Relaxed structures: Pnma CaH2(100) on I-42d CuInSe2(110)

4 cells of CaH2(100) on 2 of CuInSe2(110), with [010] along [1-11]; the film is strained by +4.3% and −4.9% in the plane and +0.2% along its normal. The learned potential PET-MAD placed the film on the substrate, for up to three pairs of terminations. DFT then relaxed up to 6 Å on each side of the interface, with the rest of the substrate held and the rest of the film rigid, and the same atoms of each slab alone.

The interface (56 Ca, 22 Cu, 112 H, 22 In and 44 Se atoms), relaxed in r2SCAN+rVV10:
256
Lattice="7.1032 0 0 2.323 13.3781 0 0 0 56" pbc="T T F"
Se 2.553 0.927 7.039
Se 7.266 7.616 7.039
Se 4.715 4.078 7.206
Se 2.325 10.767 7.206
Cu 2.667 3.074 7.927
In 5.195 6.515 7.91
Cu 7.38 9.763 7.927
In 2.805 13.204 7.91
Cu 3.309 0.126 9.148
Cu 8.022 6.815 9.148
Se 1.193 4.343 9.251
Se 5.906 11.032 9.251
In 5.916 3.265 9.352
In 3.526 9.954 9.352
Se 5.732 0.689 9.483
Se 3.342 7.378 9.483
Se 2.285 0.762 11.251
Se 6.998 7.451 11.251
In 2.359 3.377 11.375
Cu 4.705 6.684 11.358
In 7.072 10.066 11.375
Cu 9.418 13.373 11.358
Se 4.801 4.273 11.509
Se 2.411 10.962 11.509
Se 5.988 0.937 13.3
Se 3.598 7.626 13.3
In 3.552 0 13.423
Cu 5.908 3.345 13.423
In 1.161 6.689 13.423
Cu 3.518 10.034 13.423
Se 1.099 4.08 13.547
Se 5.812 10.769 13.547
Se 4.65 4.08 15.345
Se 2.26 10.769 15.345
In 0 0 15.469
Cu 2.357 3.345 15.469
In 4.713 6.689 15.469
Cu 7.07 10.034 15.469
Se 2.436 0.937 15.592
Se 7.149 7.626 15.592
Se 1.241 4.282 17.391
Se 5.954 10.971 17.391
Cu 3.552 0 17.514
In 5.908 3.345 17.514
Cu 1.161 6.689 17.514
In 3.518 10.034 17.514
Se 5.845 0.735 17.638
Se 3.455 7.424 17.638
Se 2.294 0.735 19.437
Se 7.007 7.424 19.437
Cu 0 0 19.56
In 2.357 3.345 19.56
Cu 4.713 6.689 19.56
In 7.07 10.034 19.56
Se 4.793 4.282 19.684
Se 2.403 10.971 19.684
Se 5.988 0.937 21.482
Se 3.598 7.626 21.482
In 3.552 0 21.606
Cu 5.908 3.345 21.606
In 1.161 6.689 21.606
Cu 3.518 10.034 21.606
Se 1.099 4.08 21.729
Se 5.812 10.769 21.729
Se 4.609 4.088 23.455
Se 2.252 10.758 23.521
Cu 2.352 3.319 23.619
Cu 7.072 10.007 23.634
In 4.697 6.704 23.697
In 2.346 13.367 23.651
Se 2.46 0.941 23.786
Se 7.147 7.623 23.785
Se 1.122 4.403 25.376
In 5.9 3.252 25.544
Se 5.925 11.049 25.48
Cu 3.616 0.087 25.725
In 3.544 10.003 25.656
Cu 8.21 6.821 25.818
Se 5.97 0.67 25.897
Se 3.449 7.423 25.902
In 2.253 3.347 27.385
Se 4.656 4.291 27.539
Se 2.524 0.797 27.774
Se 7.047 7.553 27.752
In 6.868 10.315 27.757
Cu 4.77 6.761 27.855
Se 2.508 10.812 27.908
Cu 2.545 13.37 27.874
H 6.966 11.967 28.708
H 1.579 3.997 28.919
H 6.625 0.551 29.212
H 5.566 9.934 29.198
H 6.446 3.062 29.429
H 4.289 6.73 29.376
Ca 4.728 1.831 29.796
H 2 7.68 30.046
Ca 5.961 5.048 30.178
Ca 3.746 8.822 30.178
Ca 5.399 12.16 30.302
Ca 1.007 2.096 30.381
Ca 2.427 5.614 30.365
Ca 7.268 8.655 30.437
Ca 8.847 12.04 30.463
H 4.009 3.975 30.675
H 2.896 0.955 30.864
H 7.844 4.287 30.931
H 7.103 10.804 30.934
H 3.636 10.945 30.891
H 7.276 13.373 31.184
H 7.189 6.762 31.536
H 0.679 0.199 31.666
H 3.739 7.012 31.706
H 6.067 2.49 31.84
H 5.441 9.089 31.827
H 1.89 9.35 31.906
H 2.152 2.736 32.248
H 5.694 5.095 32.452
H 5.236 11.931 32.543
H 2.237 5.246 32.576
H 8.738 11.823 32.675
Ca 3.976 3.878 33.082
Ca 2.426 0.688 33.218
Ca 7.586 3.948 33.169
Ca 6.993 10.634 33.201
Ca 3.464 10.659 33.183
Ca 6.068 0.592 33.252
Ca 5.454 7.203 33.253
Ca 1.956 7.318 33.272
H 4.252 1.782 33.757
H 3.695 8.535 33.838
H 7.199 8.488 33.759
H 0.642 1.817 33.892
H 3.959 5.847 34.518
H 7.51 5.847 34.518
H 3.345 12.536 34.518
H 6.896 12.536 34.518
H 2.333 3.502 34.826
H 5.884 3.502 34.826
H 5.27 10.191 34.826
H 8.822 10.191 34.826
H 2.617 0.853 35.515
H 6.169 0.853 35.515
H 2.003 7.542 35.515
H 5.555 7.542 35.515
Ca 0.798 2.072 36.088
Ca 4.349 2.072 36.088
Ca 3.735 8.761 36.088
Ca 7.287 8.761 36.088
Ca 2.267 5.417 36.204
Ca 5.819 5.417 36.204
Ca 5.204 12.106 36.204
Ca 8.756 12.106 36.204
H 4.085 4.196 36.777
H 7.636 4.196 36.777
H 3.47 10.885 36.777
H 7.022 10.885 36.777
H 0.865 0.157 37.465
H 4.417 0.157 37.465
H 3.802 6.846 37.465
H 7.354 6.846 37.465
H 2.493 2.5 37.775
H 6.045 2.5 37.775
H 1.879 9.189 37.775
H 5.43 9.189 37.775
H 2.207 5.148 38.462
H 5.758 5.148 38.462
H 5.144 11.838 38.462
H 8.696 11.838 38.462
Ca 4.025 3.929 39.038
Ca 7.577 3.929 39.038
Ca 3.411 10.618 39.038
Ca 6.963 10.618 39.038
Ca 2.557 0.584 39.154
Ca 6.108 0.584 39.154
Ca 1.942 7.273 39.154
Ca 5.494 7.273 39.154
H 0.739 1.806 39.729
H 4.291 1.806 39.729
H 3.677 8.495 39.729
H 7.228 8.495 39.729
H 3.959 5.847 40.417
H 7.51 5.847 40.417
H 3.345 12.536 40.417
H 6.896 12.536 40.417
H 2.333 3.502 40.725
H 5.884 3.502 40.725
H 5.27 10.191 40.725
H 8.822 10.191 40.725
H 2.617 0.853 41.414
H 6.169 0.853 41.414
H 2.003 7.542 41.414
H 5.555 7.542 41.414
Ca 0.798 2.072 41.987
Ca 4.349 2.072 41.987
Ca 3.735 8.761 41.987
Ca 7.287 8.761 41.987
Ca 2.267 5.417 42.103
Ca 5.819 5.417 42.103
Ca 5.204 12.106 42.103
Ca 8.756 12.106 42.103
H 4.085 4.196 42.676
H 7.636 4.196 42.676
H 3.47 10.885 42.676
H 7.022 10.885 42.676
H 0.865 0.157 43.364
H 4.417 0.157 43.364
H 3.802 6.846 43.364
H 7.354 6.846 43.364
H 2.493 2.5 43.674
H 6.045 2.5 43.674
H 1.879 9.189 43.674
H 5.43 9.189 43.674
H 2.177 5.159 44.33
H 5.729 5.159 44.33
H 5.115 11.848 44.33
H 8.666 11.848 44.33
Ca 2.565 0.578 45.029
Ca 6.117 0.578 45.029
Ca 3.985 3.964 44.955
Ca 7.537 3.964 44.955
Ca 1.951 7.267 45.029
Ca 5.503 7.267 45.029
Ca 3.371 10.653 44.955
Ca 6.922 10.653 44.955
H 0.742 1.827 45.566
H 4.294 1.827 45.566
H 3.679 8.516 45.566
H 7.231 8.516 45.566
H 3.92 5.894 46.312
H 7.471 5.894 46.312
H 3.305 12.582 46.312
H 6.857 12.582 46.312
H 2.247 3.576 46.608
H 5.798 3.576 46.608
H 5.184 10.265 46.608
H 8.735 10.265 46.608
H 2.658 0.923 47.247
H 6.21 0.923 47.247
H 2.044 7.612 47.247
H 5.595 7.612 47.247
Ca 0.864 2.03 47.799
Ca 4.416 2.03 47.799
Ca 3.801 8.719 47.799
Ca 7.353 8.719 47.799
Ca 2.175 5.502 48.125
Ca 5.727 5.502 48.125
Ca 5.113 12.191 48.125
Ca 8.664 12.191 48.125
H 3.998 4.035 48.732
H 7.55 4.035 48.732
H 3.384 10.724 48.732
H 6.935 10.724 48.732
H 0.968 0.091 48.981
H 4.52 0.091 48.981
H 3.906 6.78 48.981
H 7.457 6.78 48.981

The strained slab of Pnma CaH2(100) alone (56 Ca and 112 H atoms), relaxed in r2SCAN+rVV10:
168
Lattice="7.1032 0 0 2.323 13.3781 0 0 0 33.6" pbc="T T F"
H 2.44 3.414 6.924
H 5.991 3.415 6.924
H 1.825 10.104 6.924
H 5.377 10.103 6.924
H 2.515 0.673 7.166
H 6.066 0.673 7.165
H 1.899 7.362 7.167
H 5.451 7.362 7.166
Ca 0.704 2.143 7.772
Ca 4.256 2.143 7.772
Ca 3.641 8.833 7.772
Ca 7.193 8.832 7.772
Ca 2.344 5.355 8.101
Ca 5.895 5.355 8.102
Ca 5.281 12.044 8.101
Ca 8.832 12.045 8.101
H 4.132 4.257 8.632
H 7.684 4.257 8.632
H 3.518 10.947 8.632
H 7.069 10.946 8.632
H 0.788 0.231 9.271
H 4.341 0.229 9.271
H 3.726 6.919 9.271
H 7.276 6.92 9.272
H 2.448 2.562 9.566
H 5.999 2.562 9.566
H 1.834 9.251 9.566
H 5.384 9.252 9.566
H 2.213 5.177 10.322
H 5.765 5.177 10.323
H 5.15 11.866 10.322
H 8.702 11.866 10.323
Ca 2.512 0.62 10.948
Ca 6.064 0.62 10.948
Ca 4.033 3.929 10.873
Ca 7.585 3.929 10.873
Ca 1.898 7.309 10.948
Ca 5.449 7.309 10.948
Ca 3.419 10.618 10.873
Ca 6.97 10.618 10.873
H 0.71 1.82 11.542
H 4.261 1.82 11.542
H 3.647 8.509 11.542
H 7.198 8.509 11.542
H 3.958 5.847 12.22
H 7.51 5.847 12.22
H 3.344 12.536 12.22
H 6.896 12.536 12.22
H 2.332 3.502 12.529
H 5.884 3.502 12.529
H 5.27 10.191 12.529
H 8.821 10.191 12.529
H 2.617 0.853 13.217
H 6.168 0.853 13.217
H 2.003 7.542 13.217
H 5.554 7.542 13.217
Ca 0.797 2.073 13.791
Ca 4.349 2.073 13.791
Ca 3.735 8.762 13.791
Ca 7.286 8.762 13.791
Ca 2.267 5.417 13.907
Ca 5.818 5.417 13.907
Ca 5.204 12.106 13.907
Ca 8.756 12.106 13.907
H 4.084 4.196 14.479
H 7.636 4.196 14.479
H 3.47 10.885 14.479
H 7.022 10.885 14.479
H 0.865 0.157 15.168
H 4.416 0.157 15.168
H 3.802 6.846 15.168
H 7.354 6.846 15.168
H 2.493 2.501 15.477
H 6.044 2.501 15.477
H 1.878 9.19 15.477
H 5.43 9.19 15.477
H 2.207 5.149 16.165
H 5.758 5.149 16.165
H 5.144 11.838 16.165
H 8.695 11.838 16.165
Ca 4.025 3.93 16.74
Ca 7.577 3.93 16.74
Ca 3.411 10.619 16.74
Ca 6.962 10.619 16.74
Ca 2.556 0.585 16.857
Ca 6.108 0.585 16.857
Ca 1.942 7.274 16.857
Ca 5.494 7.274 16.857
H 0.739 1.807 17.432
H 4.291 1.807 17.432
H 3.676 8.496 17.432
H 7.228 8.496 17.432
H 3.958 5.847 18.119
H 7.51 5.847 18.119
H 3.344 12.536 18.119
H 6.896 12.536 18.119
H 2.332 3.502 18.428
H 5.884 3.502 18.428
H 5.27 10.191 18.428
H 8.821 10.191 18.428
H 2.617 0.853 19.117
H 6.168 0.853 19.117
H 2.003 7.542 19.117
H 5.554 7.542 19.117
Ca 0.797 2.073 19.69
Ca 4.349 2.073 19.69
Ca 3.735 8.762 19.69
Ca 7.286 8.762 19.69
Ca 2.267 5.417 19.806
Ca 5.818 5.417 19.806
Ca 5.204 12.106 19.806
Ca 8.756 12.106 19.806
H 4.084 4.196 20.378
H 7.636 4.196 20.378
H 3.47 10.885 20.378
H 7.022 10.885 20.378
H 0.865 0.157 21.067
H 4.416 0.157 21.067
H 3.802 6.846 21.067
H 7.354 6.846 21.067
H 2.493 2.501 21.376
H 6.044 2.501 21.376
H 1.878 9.19 21.376
H 5.43 9.19 21.376
H 2.177 5.16 22.033
H 5.729 5.16 22.033
H 5.114 11.849 22.033
H 8.666 11.849 22.033
Ca 2.565 0.579 22.732
Ca 6.117 0.579 22.732
Ca 3.985 3.964 22.657
Ca 7.536 3.964 22.657
Ca 1.951 7.268 22.732
Ca 5.502 7.268 22.732
Ca 3.371 10.653 22.657
Ca 6.922 10.653 22.657
H 0.742 1.828 23.269
H 4.293 1.828 23.269
H 3.679 8.517 23.269
H 7.231 8.517 23.269
H 3.919 5.894 24.014
H 7.471 5.894 24.014
H 3.305 12.583 24.014
H 6.857 12.583 24.014
H 2.246 3.577 24.311
H 5.798 3.577 24.311
H 5.184 10.266 24.311
H 8.735 10.266 24.311
H 2.658 0.923 24.949
H 6.209 0.923 24.949
H 2.043 7.612 24.949
H 5.595 7.612 24.949
Ca 0.864 2.03 25.502
Ca 4.415 2.03 25.502
Ca 3.801 8.719 25.502
Ca 7.353 8.719 25.502
Ca 2.175 5.503 25.827
Ca 5.727 5.503 25.827
Ca 5.112 12.192 25.827
Ca 8.664 12.192 25.827
H 3.998 4.035 26.434
H 7.549 4.035 26.434
H 3.384 10.724 26.434
H 6.935 10.724 26.434
H 0.968 0.091 26.683
H 4.52 0.091 26.683
H 3.905 6.78 26.683
H 7.457 6.78 26.683
